Relaxed surfaces of RhAuSn2 (Pmma)

Miller indices refer to the conventional cell with roughly a = 5.5 Å, b = 4.2 Å, c = 7.2 Å. A slab's termination, or an adsorbate's site, needn't be the most stable one. Unless it was free, the lattice is the bulk crystal's, which may come from another functional.

A (001) slab with CO added as an adsorbate (4 Au, 1 C, 1 O, 4 Rh and 8 Sn atoms), relaxed in RPBE with the first 10 atoms held:
18
Lattice="5.6605 0 0 0 8.3592 0 0 0 21.7978" pbc="T T F"
Au 2.844 2.09 6.298
Au 5.646 2.09 6.298
Sn 4.245 4.468 7.307
Sn 4.245 8.071 7.307
Sn 1.415 2.09 8.684
Sn 1.415 6.269 8.762
Rh 0 0 9.649
Rh 2.83 0 9.649
Rh 0 4.18 9.649
Rh 2.83 4.18 9.649
Sn 4.26 2.091 10.541
Sn 4.12 6.27 10.701
Au 0.921 6.212 11.887
Sn 1.498 0.536 11.975
Sn 1.478 3.57 11.96
Au 2.83 6.792 13.633
C 4.05 6.936 15.172
O 4.679 7.025 16.131

A (001) slab (4 Au, 4 Rh and 8 Sn atoms), relaxed in RPBE with the first 10 atoms held:
16
Lattice="5.6605 0 0 0 8.3592 0 0 0 21.7978" pbc="T T F"
Au 2.844 2.09 6.298
Au 5.646 2.09 6.298
Sn 4.245 4.468 7.307
Sn 4.245 8.071 7.307
Sn 1.415 2.09 8.684
Sn 1.415 6.269 8.762
Rh 0 0 9.649
Rh 2.83 0 9.649
Rh 0 4.18 9.649
Rh 2.83 4.18 9.649
Sn 4.245 2.09 10.571
Sn 4.245 6.269 10.611
Sn 1.414 0.326 11.994
Sn 1.415 3.855 11.994
Au 0.016 6.271 12.991
Au 2.809 6.27 12.99
